Hexagonal Nb6ZnBi2 from first principles

This crystal was built from Zr6ZnBi2 (P-62m; itself a constructed crystal) by replacing Zr by Nb.

Structure relaxed by r2SCAN in our DFT code. Relaxed separately: PBEsol (our DFT code), the machine-learned potential PET-MAD-S 1.6 and mBEEF (VASP).

Computing times, on virtual CPUs of a shared AMD EPYC server
Method | k-points | One run
r2SCAN (our DFT code) | 5×5×8 | 48 s on 1 CPU
PBEsol (our DFT code) | 5×5×8 | 30 s on 1 CPU
mBEEF (VASP) | 5×5×8 | not given
r2SCAN+SOC (our DFT code) | 5×5×8 | 72 s on 2 CPUs
PET-MAD-S 1.6 | n/a | under 1 s on 1 CPU
PBEsol+DMFT (w2dynamics) | 10×6×6 | not given
One run is the wall time to compute the 9-atom cell from scratch, at fixed geometry with those k-points, plus any analysis of its bands, orbitals and charges, which differs between methods. DMFT's k-points and times are for primitive cells, which can have fewer atoms, and one run covers its bands and all the iterations of its loop.

mBEEF is a meta-GGA that was fitted to molecules, solids and adsorption together. The density of states is a broadened average over interpolated bands, and can be 20% or more from the value at the Fermi level itself.

data_Nb6ZnBi2
_symmetry_space_group_name_H-M 'P-62m'
_symmetry_Int_Tables_number 189
_cell_length_a 7.582
_cell_length_b 7.582
_cell_length_c 3.537
_cell_angle_alpha 90
_cell_angle_beta 90
_cell_angle_gamma 120
loop_
_atom_site_label
_atom_site_fract_x
_atom_site_fract_y
_atom_site_fract_z
Zn1 0 0 0
Nb1 0 0.355 0
Nb2 0 0.7542 0.5
Bi1 0.3333 0.6667 0.5

Property | r2SCAN | PBEsol | PET-MAD-S 1.6 | mBEEF
Formation energy (eV/atom) | 0.118 | 0.135 | 0.093 | 0.112
Volume per atom (Å³) | 19.56 | 19.07 | 19.60 | 19.08
Bulk modulus (GPa) | 137 | 143 | 130 | n/a
Density of states at E_F (states/eV per atom) | 0.66 | 0.70 | n/a | 0.65
Shear modulus (GPa) | 46 | 48 | 49 | n/a
Debye temperature from elasticity (K) | 269 | 275 | 278 | n/a
Highest phonon at Γ (cm⁻¹) | n/a | 293 | 291 | n/a

It has no band gap in r2SCAN, and the states at the Fermi level are mainly Nb d. Dynamical mean-field theory (PBEsol+DMFT in w2dynamics; U = 3 eV and J = 0.48 eV on Nb d) describes the paramagnet at 600 K. Such results depend on U and J. The paramagnet is a Fermi liquid. It has a mass enhancement of 1.1 and no large unscreened d moment.

At 0 K, PBEsol finds no imaginary vibration at the zone centre, though PET-MAD-S 1.6 finds it unstable, with imaginary vibration in a supercell of 18 atoms (down to 51i cm⁻¹). In r2SCAN it is unstable against its elements.